Relaxed structures from a DFT study of Te on As's site at the intrinsic stacking fault on (111) in GaAs (F-43m)

They can include metastable forms, forms that only their symmetry keeps from distorting, and reference structures, such as a clean host or a free molecule. Many lattices were held, and may come from another functional. Learned potentials proposed many of the starting structures, and made any amorphous part.

A periodic cell with the fault and a point defect at one site (95 As, 96 Ga and 1 Te atoms, charge +1), relaxed in r2SCAN:
192
Lattice="12.0318 -6.9465 0 0 13.8931 0 0 0 26.2312" pbc="T T T"
As 6.012 -3.471 2.43
As 10.027 -3.474 2.432
As 0.001 0 2.433
As 4.012 0 2.431
As 8.022 0 2.436
As 2.007 3.473 2.431
As 6.022 3.475 2.429
As 10.028 3.472 2.431
As 0.001 6.941 2.429
As 4.012 6.946 2.436
As 8.022 6.947 2.431
As 2.006 10.419 2.431
Ga 8.018 -4.629 3.237
Ga 2.008 -1.159 3.242
Ga 6.016 -1.157 3.247
Ga 10.028 -1.159 3.247
Ga 0.001 2.317 3.242
Ga 4.017 2.318 3.236
Ga 8.024 2.316 3.246
Ga 2.007 5.787 3.247
Ga 6.018 5.789 3.247
Ga 10.027 5.788 3.242
Ga 0.001 9.256 3.236
Ga 4.011 9.262 3.247
As 8.012 -4.625 5.693
As 2.009 -1.159 5.701
As 6.016 -1.157 5.706
As 10.027 -1.159 5.706
As 0.001 2.318 5.701
As 4.023 2.321 5.693
As 8.024 2.315 5.705
As 2.008 5.787 5.706
As 6.018 5.79 5.706
As 10.026 5.788 5.701
As 0.002 9.249 5.692
As 4.011 9.261 5.706
Ga 10.016 -5.782 6.489
Ga 4.013 -2.317 6.518
Ga 8.021 -2.314 6.518
Ga 2.019 1.165 6.488
Ga 6.019 1.158 6.518
Ga 10.028 1.156 6.517
Ga 0.002 4.633 6.518
Ga 4.014 4.632 6.518
Ga 8.022 4.63 6.518
Ga 2.007 8.102 6.518
Ga 6.016 8.105 6.518
Ga 0.001 11.563 6.488
As 2.035 1.175 8.95
As 9.997 -5.771 8.951
As 4.015 -2.318 8.979
As 8.017 -2.315 8.977
As 6.019 1.16 8.977
As 10.028 1.153 8.977
As 0.001 4.635 8.979
As 4.016 4.632 8.977
As 8.019 4.629 8.979
As 2.005 8.1 8.977
As 6.014 8.107 8.977
As 0 11.543 8.95
Ga 0.001 0.001 9.574
Ga 6.018 -3.474 9.808
Ga 10.026 -3.461 9.796
Ga 4.022 -0.005 9.796
Ga 8.022 0 9.8
Ga 2.008 3.485 9.795
Ga 6.016 3.472 9.808
Ga 10.018 3.466 9.795
Ga 0.001 6.949 9.808
Ga 4.012 6.946 9.8
Ga 8.011 6.941 9.796
Ga 2.015 10.413 9.795
Te 12.03 -6.947 12.271
As 6.011 -3.471 12.278
As 10.014 -3.432 12.27
As 4.052 -0.01 12.27
As 8.021 -0.001 12.269
As 9.997 3.442 12.269
As 2.017 3.514 12.27
As 6.021 3.475 12.278
As 0 6.942 12.278
As 4.011 6.946 12.269
As 7.98 6.937 12.27
As 2.034 10.388 12.269
Ga 4.015 -2.318 13.13
Ga 8 -2.298 13.115
Ga 10.02 1.131 13.114
Ga 6.041 1.165 13.114
Ga 0 4.637 13.13
Ga 4.031 4.648 13.114
Ga 8.016 4.628 13.13
Ga 2.011 8.077 13.114
Ga 5.99 8.112 13.115
Ga 9.839 -5.681 13.18
Ga 2.191 1.265 13.179
Ga 0 11.362 13.18
As 10.007 -5.778 15.613
As 4.009 -2.316 15.588
As 8.016 -2.313 15.577
As 2.024 1.169 15.611
As 6.021 1.159 15.577
As 10.025 1.152 15.577
As 0 4.631 15.587
As 4.015 4.634 15.577
As 8.021 4.631 15.587
As 2.006 8.098 15.577
As 6.01 8.106 15.577
As -0.001 11.555 15.612
Ga 6.017 -3.474 16.406
Ga 10.02 -3.453 16.419
Ga 0 0 16.385
Ga 4.031 -0.005 16.419
Ga 8.022 0 16.406
Ga 2.012 3.493 16.419
Ga 6.014 3.472 16.405
Ga 10.013 3.458 16.419
Ga 0 6.949 16.406
Ga 4.011 6.946 16.406
Ga 8.001 6.942 16.419
Ga 2.019 10.404 16.419
As 0 -0.001 18.838
As 6.015 -3.474 18.855
As 10.024 -3.47 18.863
As 4.015 -0.001 18.863
As 8.021 -0.001 18.855
As 2.007 3.477 18.863
As 6.016 3.473 18.854
As 10.023 3.468 18.863
As 0 6.946 18.855
As 4.01 6.946 18.855
As 8.016 6.946 18.863
As 2.008 10.415 18.863
Ga 8.018 -4.63 19.677
Ga 2.006 -1.158 19.668
Ga 6.02 -1.161 19.678
Ga 10.026 -1.153 19.678
Ga 0 2.316 19.668
Ga 4.013 2.317 19.676
Ga 8.017 2.313 19.678
Ga 2.005 5.793 19.678
Ga 6.012 5.786 19.678
Ga 10.026 5.788 19.667
Ga 0 9.258 19.676
Ga 4.015 9.259 19.678
As 8.02 -4.631 22.128
As 2.003 -1.157 22.12
As 6.016 -1.158 22.128
As 10.026 -1.158 22.128
As 0 2.312 22.12
As 4.011 2.315 22.127
As 8.021 2.314 22.128
As 2.006 5.789 22.128
As 6.015 5.788 22.128
As 10.029 5.79 22.12
As 0 9.261 22.127
As 4.011 9.261 22.128
Ga 10.027 -5.789 22.94
Ga 4.009 -2.315 22.938
Ga 8.021 -2.316 22.944
Ga 2.005 1.157 22.94
Ga 6.016 1.157 22.943
Ga 10.027 1.157 22.943
Ga 0 4.629 22.938
Ga 4.011 4.631 22.943
Ga 8.023 4.632 22.938
Ga 2.005 8.104 22.943
Ga 6.016 8.104 22.944
Ga 0 11.577 22.939
As 10.027 -5.789 25.393
As 4.008 -2.315 25.391
As 8.021 -2.315 25.397
As 2.005 1.157 25.393
As 6.017 1.158 25.396
As 10.027 1.157 25.396
As 0 4.627 25.391
As 4.011 4.631 25.396
As 8.024 4.632 25.391
As 2.006 8.103 25.396
As 6.016 8.104 25.396
As 0.001 11.578 25.393
Ga 6.014 -3.472 26.206
Ga 10.027 -3.474 26.207
Ga 0 -0.001 26.208
Ga 4.011 0 26.207
Ga 8.022 0 26.211
Ga 2.006 3.473 26.207
Ga 6.02 3.475 26.206
Ga 10.027 3.473 26.206
Ga 0.001 6.943 26.206
Ga 4.011 6.946 26.211
Ga 8.022 6.946 26.207
Ga 2.006 10.419 26.207

A periodic cell with the fault and a point defect at one site (95 As, 96 Ga and 1 Te atoms, charge +1), relaxed in r2SCAN:
192
Lattice="12.0318 -6.9465 0 0 13.8931 0 0 0 26.2312" pbc="T T T"
As 6.015 -3.473 2.436
As 10.027 -3.474 2.439
As 0 0 2.436
As 4.01 0 2.437
As 8.02 0 2.436
As 2.005 3.472 2.437
As 6.016 3.472 2.439
As 10.027 3.473 2.436
As 0 6.945 2.436
As 4.011 6.945 2.436
As 8.022 6.947 2.436
As 2.005 10.42 2.439
Ga 8.02 -4.631 3.249
Ga 10.026 -1.157 3.249
Ga 8.023 2.316 3.249
Ga 6.017 5.789 3.249
Ga 0 9.26 3.249
Ga 4.011 9.26 3.249
Ga 2.005 -1.157 3.251
Ga 6.016 -1.158 3.25
Ga 0.001 2.315 3.251
Ga 4.011 2.315 3.251
Ga 2.005 5.788 3.25
Ga 10.027 5.789 3.25
As 12.03 -4.632 5.707
As 6.015 -1.159 5.706
As 10.023 -1.157 5.705
As 4.01 2.315 5.707
As 8.022 2.316 5.705
As 2.004 5.788 5.707
As 6.017 5.789 5.705
As 10.025 5.788 5.706
As -0.001 9.258 5.705
As 4.01 9.259 5.705
As 8.018 9.262 5.705
As 2.004 12.734 5.707
Ga 8.02 -2.316 6.519
Ga 12.028 -2.315 6.514
Ga 2.005 1.157 6.517
Ga 6.018 1.158 6.514
Ga 10.026 1.157 6.52
Ga 4.012 4.632 6.514
Ga 8.02 4.63 6.519
Ga 2.005 8.103 6.519
Ga 6.015 8.104 6.52
Ga 10.023 8.105 6.514
Ga -0.001 11.574 6.514
Ga 4.01 11.573 6.514
As 8.02 -2.317 8.977
As 12.024 -2.311 8.971
As 2.004 1.157 8.977
As 6.022 1.159 8.971
As 10.025 1.157 8.977
As 4.015 4.635 8.971
As 8.019 4.63 8.977
As 12.029 4.622 8.97
As 2.004 8.104 8.977
As 6.014 8.104 8.977
As 10.017 8.106 8.97
As 4.011 11.569 8.97
Ga 6.017 -3.475 9.796
Ga 10.025 -3.474 9.795
Ga 4.02 -0.007 9.769
Ga 8.023 -0.002 9.795
Ga 2.004 3.485 9.769
Ga 6.014 3.472 9.795
Ga 10.022 3.471 9.795
Ga -0.001 6.949 9.796
Ga 4.009 6.949 9.796
Ga 8.017 6.944 9.795
Ga 12.019 6.939 9.767
Ga 2.004 10.419 9.795
As 4.04 -0.018 12.244
As 2.004 3.508 12.244
As 12.001 6.929 12.243
As 6.019 -3.476 12.268
As 10.022 -3.472 12.269
As 8.024 -0.003 12.268
As 6.018 3.475 12.269
As 10.022 3.471 12.268
As 8.017 6.944 12.268
As -0.001 6.95 12.268
As 4.009 6.95 12.268
As 2.004 10.416 12.27
Ga 2.004 1.157 12.87
Ga 8.018 -2.315 13.099
Ga 12.021 -2.308 13.089
Ga 6.026 1.162 13.089
Ga 10.025 1.157 13.096
Ga 4.019 4.638 13.089
Ga 8.022 4.631 13.1
Ga 12.028 4.619 13.089
Ga 2.004 8.101 13.1
Ga 6.015 8.104 13.096
Ga 10.014 8.108 13.089
Ga 4.011 11.565 13.089
As 8.025 -2.317 15.568
As 12.004 -2.284 15.562
Te 2.006 1.159 15.567
As 6.057 1.167 15.562
As 10.027 1.158 15.565
As 8.018 4.63 15.569
As 12.02 4.592 15.562
As 4.039 4.663 15.562
As 2.006 8.109 15.568
As 6.016 8.105 15.565
As 9.986 8.114 15.563
As 4.023 11.538 15.562
Ga 10.021 -3.469 16.413
Ga 8.047 -0.009 16.403
Ga 12.028 0.027 16.403
Ga 6.022 3.477 16.412
Ga 10.007 3.457 16.403
Ga 7.997 6.938 16.403
Ga 4.016 6.974 16.403
Ga 2.006 10.414 16.413
Ga 6.037 10.404 16.403
Ga 4.197 -0.107 16.47
Ga 2.006 3.688 16.47
Ga 11.847 6.841 16.471
As 6.019 -3.474 18.854
As 10.019 -3.468 18.858
As 4.025 -0.007 18.891
As 8.025 0 18.854
As 2.007 3.489 18.891
As 6.025 3.479 18.857
As 10.026 3.472 18.854
As 0.001 6.95 18.854
As 4.013 6.95 18.854
As 8.02 6.946 18.854
As 12.021 6.94 18.891
As 2.007 10.411 18.858
Ga 12.017 -4.62 19.679
Ga 6.038 -1.168 19.697
Ga 10.03 -1.151 19.68
Ga 4.028 2.326 19.679
Ga 8.026 2.313 19.68
Ga 12.028 2.315 19.68
Ga 2.007 5.813 19.697
Ga 6.016 5.794 19.68
Ga 10.008 5.778 19.697
Ga 4.018 9.262 19.68
Ga 8.019 9.259 19.68
Ga 2.007 12.717 19.679
As 8.023 -4.631 22.13
As 2.007 -1.157 22.128
As 6.023 -1.16 22.141
As 10.029 -1.157 22.13
As 0.001 2.316 22.128
As 4.012 2.316 22.128
As 8.023 2.315 22.13
As 2.007 5.796 22.141
As 6.017 5.79 22.13
As 10.023 5.786 22.141
As 0.001 9.263 22.13
As 4.013 9.263 22.13
Ga 10.027 -5.788 22.949
Ga 4.013 -2.316 22.949
Ga 2.007 1.159 22.946
Ga 6.02 1.159 22.949
Ga 10.028 1.159 22.949
Ga 0.001 4.633 22.949
Ga 4.014 4.633 22.949
Ga 6.018 8.105 22.949
Ga 0.001 11.577 22.949
Ga 8.028 -2.318 22.953
Ga 8.018 4.629 22.954
Ga 2.007 8.111 22.953
As 10.028 -5.788 25.399
As 4.011 -2.315 25.4
As 8.024 -2.316 25.403
As 2.006 1.158 25.397
As 6.016 1.158 25.399
As 10.027 1.158 25.4
As 0.001 4.63 25.399
As 4.012 4.63 25.399
As 8.02 4.63 25.403
As 2.006 8.107 25.403
As 6.017 8.104 25.4
As 0.002 11.578 25.399
Ga 6.017 -3.473 26.214
Ga 10.029 -3.473 26.218
Ga 0.001 0 26.214
Ga 4.012 0.001 26.215
Ga 8.022 0 26.214
Ga 2.007 3.473 26.214
Ga 6.016 3.473 26.218
Ga 10.028 3.474 26.215
Ga 0.001 6.947 26.214
Ga 4.012 6.947 26.215
Ga 8.023 6.947 26.215
Ga 2.007 10.421 26.218

A periodic cell with the fault and a point defect at one site (95 As, 96 Ga and 1 Te atoms, charge +1), relaxed in r2SCAN:
192
Lattice="12.0318 -6.9465 0 0 13.8931 0 0 0 26.2312" pbc="T T T"
As 6.015 -3.474 2.431
As 10.016 -3.467 2.418
As -0.001 0 2.428
As 4.013 0 2.427
As 8.022 0.002 2.431
As 2.006 3.475 2.427
As 6.028 3.48 2.419
As 10.029 3.473 2.431
As -0.001 6.946 2.431
As 4.013 6.946 2.431
As 8.022 6.949 2.431
As 2.006 10.408 2.418
Ga 8.021 -4.63 3.244
Ga 12.02 -4.623 3.216
Ga 6.019 -1.159 3.241
Ga 10.026 -1.156 3.244
Ga 4.024 2.323 3.216
Ga 8.024 2.316 3.245
Ga 2.006 5.792 3.241
Ga 6.018 5.79 3.245
Ga 10.025 5.788 3.241
Ga 0.001 9.261 3.244
Ga 4.012 9.261 3.244
Ga 2.006 12.721 3.216
As 8.021 -4.631 5.705
As 12.002 -4.614 5.679
As 6.026 -1.163 5.703
As 10.026 -1.157 5.705
As 4.042 2.333 5.679
As 8.022 2.316 5.706
As 2.006 5.799 5.703
As 6.017 5.789 5.706
As 10.018 5.784 5.703
As 0 9.262 5.705
As 4.011 9.261 5.705
As 2.006 12.7 5.679
Ga 2.007 1.158 6.295
Ga 4.028 -2.318 6.517
Ga 8.03 -2.32 6.53
Ga 6.027 1.145 6.518
Ga 10.027 1.158 6.523
Ga 0.007 4.647 6.517
Ga 4.005 4.647 6.518
Ga 8.014 4.627 6.531
Ga 12.016 4.629 6.517
Ga 2.006 8.113 6.53
Ga 6.017 8.104 6.523
Ga 10.017 8.092 6.518
As 8.025 -2.318 8.987
As 12.003 -2.286 8.978
Te 2.005 1.158 8.979
As 6.057 1.168 8.979
As 10.027 1.158 8.979
As 8.018 4.629 8.987
As 12.021 4.591 8.979
As 4.04 4.661 8.979
As 2.005 8.108 8.987
As 6.016 8.104 8.979
As 9.987 8.114 8.979
As 4.022 11.538 8.979
Ga 10.021 -3.47 9.836
Ga 8.047 -0.008 9.821
Ga 12.027 0.025 9.821
Ga 6.022 3.477 9.836
Ga 10.008 3.455 9.821
Ga 7.997 6.939 9.821
Ga 4.017 6.972 9.821
Ga 2.006 10.413 9.836
Ga 6.035 10.402 9.821
Ga 4.195 -0.106 9.887
Ga 2.006 3.686 9.887
Ga 11.848 6.84 9.889
As 6.019 -3.476 12.284
As 10.025 -3.473 12.293
As 4.029 -0.011 12.318
As 8.026 -0.002 12.284
As 2.004 3.495 12.319
As 6.016 3.473 12.293
As 10.022 3.47 12.284
As 8.016 6.944 12.284
As 12.012 6.935 12.32
As -0.001 6.951 12.284
As 4.011 6.951 12.284
As 2.005 10.419 12.293
Ga 8.017 -2.314 13.119
Ga 12.016 -2.302 13.131
Ga 2.004 1.158 13.097
Ga 6.035 1.163 13.131
Ga 10.026 1.158 13.118
Ga 4.024 4.645 13.131
Ga 8.023 4.632 13.119
Ga 12.026 4.611 13.131
Ga 2.005 8.101 13.119
Ga 6.015 8.104 13.118
Ga 10.006 8.109 13.131
Ga 4.015 11.557 13.131
As 10.022 -5.786 15.588
As 8.02 -2.314 15.58
As 12.027 -2.313 15.587
As 2.005 1.158 15.561
As 6.02 1.16 15.587
As 10.027 1.158 15.579
As 4.015 4.634 15.587
As 8.023 4.632 15.58
As 2.006 8.103 15.58
As 6.016 8.105 15.579
As 0 11.573 15.588
As 4.011 11.573 15.587
Ga 6.019 -3.475 16.403
Ga 10.022 -3.47 16.406
Ga 0 0 16.394
Ga 4.011 0 16.394
Ga 8.025 0 16.404
Ga 2.005 3.474 16.394
Ga 6.02 3.476 16.405
Ga 10.024 3.471 16.404
Ga 8.018 6.946 16.404
Ga -0.001 6.95 16.403
Ga 4.012 6.95 16.404
Ga 2.006 10.415 16.406
As 0.002 0.001 18.845
As 4.008 0.001 18.845
As 2.005 3.471 18.845
As 6.016 -3.474 18.852
As 10.025 -3.473 18.854
As 8.022 0 18.853
As 6.017 3.474 18.854
As 10.026 3.473 18.853
As -0.001 6.947 18.852
As 4.011 6.947 18.853
As 8.02 6.947 18.853
As 2.005 10.419 18.855
Ga 8.021 -4.631 19.669
Ga 2.005 -1.157 19.664
Ga 6.015 -1.157 19.663
Ga 10.027 -1.157 19.669
Ga 0 2.316 19.664
Ga 4.011 2.316 19.665
Ga 8.021 2.316 19.669
Ga 2.005 5.788 19.663
Ga 6.016 5.789 19.669
Ga 10.028 5.79 19.663
Ga 0 9.262 19.669
Ga 4.011 9.262 19.669
As 8.021 -4.63 22.122
As 2.006 -1.157 22.118
As 6.014 -1.156 22.116
As 10.026 -1.157 22.122
As 0.001 2.316 22.118
As 4.01 2.315 22.118
As 8.022 2.316 22.122
As 2.006 5.786 22.116
As 6.017 5.789 22.122
As 10.029 5.79 22.116
As 0 9.262 22.122
As 4.011 9.261 22.122
Ga 10.027 -5.788 22.933
Ga 4.011 -2.315 22.932
Ga 8.018 -2.314 22.931
Ga 2.005 1.158 22.934
Ga 6.016 1.159 22.933
Ga 10.027 1.158 22.936
Ga 0 4.632 22.932
Ga 4.011 4.631 22.933
Ga 8.024 4.633 22.932
Ga 2.005 8.101 22.931
Ga 6.016 8.105 22.936
Ga 0.001 11.578 22.933
As 10.026 -5.788 25.388
As 4.01 -2.316 25.388
As 8.016 -2.312 25.386
As 2.005 1.158 25.39
As 6.016 1.159 25.389
As 10.027 1.158 25.392
As -0.001 4.631 25.388
As 4.012 4.631 25.389
As 8.026 4.634 25.387
As 2.006 8.098 25.386
As 6.016 8.104 25.392
As 0.001 11.577 25.388
Ga 6.015 -3.473 26.203
Ga 10.022 -3.47 26.193
Ga -0.001 0 26.199
Ga 4.012 0 26.199
Ga 8.021 0.002 26.204
Ga 2.006 3.475 26.199
Ga 6.021 3.477 26.194
Ga 10.028 3.473 26.204
Ga 0 6.946 26.203
Ga 4.012 6.946 26.204
Ga 8.022 6.948 26.204
Ga 2.006 10.414 26.193

A periodic cell with the fault and a point defect at one site (95 As, 96 Ga and 1 Te atoms, charge +1), relaxed in r2SCAN:
192
Lattice="12.0318 -6.9465 0 0 13.8931 0 0 0 26.2312" pbc="T T T"
As 6.019 -3.473 2.437
As 9.998 -3.44 2.43
Te 0 0.002 2.435
As 4.05 0.011 2.43
As 8.021 0.002 2.432
As 10.014 3.436 2.43
As 2.033 3.506 2.43
As 6.012 3.473 2.437
As 4.01 6.949 2.432
As 0 6.953 2.437
As 7.981 6.958 2.43
As 2.017 10.383 2.43
Ga 8.015 -4.625 3.279
Ga 2.19 -1.262 3.337
Ga 6.041 -1.165 3.268
Ga 10.022 -1.129 3.268
Ga 4.016 2.321 3.278
Ga 8.001 2.301 3.268
Ga 0 2.53 3.337
Ga 9.842 5.685 3.337
Ga 2.01 5.817 3.268
Ga 5.991 5.782 3.268
Ga 4.031 9.247 3.268
Ga 0 9.257 3.279
As 8.014 -4.625 5.725
As 6.019 -1.157 5.721
As 10.026 -1.154 5.721
As 4.018 2.321 5.725
As 8.019 2.315 5.721
As 2.006 5.793 5.721
As 6.013 5.79 5.721
As 0 9.255 5.725
As 4.013 9.261 5.721
As 2.018 -1.163 5.759
As 0 2.331 5.759
As 10.014 5.783 5.759
Ga 10.011 -5.778 6.547
Ga 8.023 -2.309 6.547
Ga 2.022 1.169 6.547
Ga 6.02 1.156 6.547
Ga 10.022 1.158 6.547
Ga 4.01 4.638 6.547
Ga 2.011 8.104 6.547
Ga 6.013 8.102 6.547
Ga 0.001 11.561 6.547
Ga 4.031 -2.326 6.564
Ga 8.001 4.621 6.563
Ga 0 4.656 6.563
As 10.026 -5.788 8.995
As 4.016 -2.318 9.006
As 8.022 -2.314 8.995
As 2.006 1.158 8.995
As 6.016 1.158 8.995
As 10.026 1.158 8.995
As 0 4.638 9.006
As 4.01 4.632 8.995
As 8.016 4.628 9.006
As 2.006 8.105 8.995
As 6.016 8.104 8.995
As 0 11.577 8.995
Ga 6.021 -3.476 9.825
Ga 10.026 -3.471 9.82
Ga 0 0 9.818
Ga 4.013 0.001 9.82
Ga 8.022 0.001 9.821
Ga 2.007 3.476 9.82
Ga 6.011 3.471 9.825
Ga 10.026 3.472 9.82
Ga 4.011 6.947 9.821
Ga 8.02 6.947 9.82
Ga 0.001 6.953 9.825
Ga 2.007 10.418 9.82
As 6.018 -3.475 12.285
As 10.026 -3.474 12.281
As 0 0 12.28
As 4.01 0 12.282
As 8.021 0 12.283
As 2.005 3.473 12.281
As 6.014 3.472 12.285
As 10.027 3.473 12.282
As 0 6.948 12.285
As 4.011 6.946 12.283
As 8.021 6.946 12.281
As 2.005 10.419 12.282
Ga 10.026 -5.79 13.105
Ga 4.011 -2.316 13.104
Ga 8.022 -2.316 13.107
Ga 2.005 1.157 13.105
Ga 6.015 1.156 13.107
Ga 10.026 1.158 13.107
Ga -0.001 4.631 13.104
Ga 4.009 4.631 13.107
Ga 8.02 4.63 13.104
Ga 2.006 8.104 13.107
Ga 6.016 8.103 13.107
Ga 0 11.577 13.105
As 10.027 -5.789 15.57
As 4.011 -2.316 15.568
As 8.022 -2.315 15.571
As 2.005 1.157 15.57
As 6.016 1.157 15.571
As 10.026 1.158 15.571
As 0 4.631 15.568
As 4.011 4.631 15.571
As 8.022 4.631 15.568
As 2.006 8.104 15.571
As 6.016 8.104 15.571
As 0 11.577 15.57
Ga 6.015 -3.473 16.385
Ga 10.028 -3.473 16.385
Ga 0.001 0 16.385
Ga 4.011 0 16.385
Ga 8.022 0 16.387
Ga 2.005 3.474 16.385
Ga 6.017 3.474 16.384
Ga 10.026 3.474 16.385
Ga 0.001 6.945 16.384
Ga 4.011 6.947 16.387
Ga 8.022 6.946 16.385
Ga 2.006 10.42 16.385
As 6.013 -3.471 18.838
As 10.026 -3.472 18.839
As 0 0 18.84
As 4.011 0 18.839
As 8.021 0 18.841
As 2.006 3.474 18.839
As 6.019 3.475 18.838
As 10.026 3.473 18.839
As 0 6.943 18.838
As 4.01 6.947 18.841
As 8.02 6.947 18.839
As 2.006 10.419 18.839
Ga 8.018 -4.629 19.645
Ga 2.006 -1.158 19.649
Ga 0 2.317 19.649
Ga 4.014 2.318 19.645
Ga 10.026 5.789 19.649
Ga 0 9.259 19.645
Ga 6.016 -1.157 19.653
Ga 10.026 -1.157 19.653
Ga 8.021 2.316 19.653
Ga 2.006 5.789 19.653
Ga 6.016 5.79 19.653
Ga 4.011 9.262 19.653
As 8.011 -4.624 22.102
As 2.007 -1.158 22.108
As 6.016 -1.156 22.112
As 10.025 -1.156 22.112
As 0 2.32 22.108
As 4.02 2.322 22.101
As 8.021 2.316 22.112
As 2.006 5.791 22.112
As 6.015 5.791 22.112
As 10.024 5.789 22.108
As 0 9.253 22.102
As 4.01 9.262 22.112
Ga 10.015 -5.781 22.898
Ga 4.013 -2.316 22.921
Ga 8.021 -2.313 22.925
Ga 2.016 1.166 22.898
Ga 6.017 1.159 22.925
Ga 10.026 1.159 22.926
Ga 0 4.636 22.921
Ga 4.011 4.634 22.925
Ga 8.018 4.631 22.921
Ga 2.006 8.105 22.926
Ga 6.015 8.105 22.926
Ga 0 11.566 22.898
As 9.996 -5.769 25.361
As 4.02 -2.319 25.382
As 8.02 -2.313 25.386
As 2.035 1.178 25.361
As 6.016 1.16 25.386
As 10.025 1.159 25.387
As 0 4.644 25.382
As 4.011 4.634 25.386
As 8.011 4.628 25.382
As 2.005 8.106 25.387
As 6.015 8.106 25.387
As 0 11.544 25.361
Ga 0 0.002 25.979
Ga 6.023 -3.475 26.211
Ga 10.033 -3.455 26.198
Ga 4.021 -0.012 26.198
Ga 8.021 0.002 26.206
Ga 1.998 3.492 26.198
Ga 6.008 3.471 26.211
Ga 10.009 3.474 26.198
Ga 4.01 6.949 26.205
Ga 8.011 6.935 26.198
Ga 0 6.958 26.21
Ga 2.022 10.42 26.199
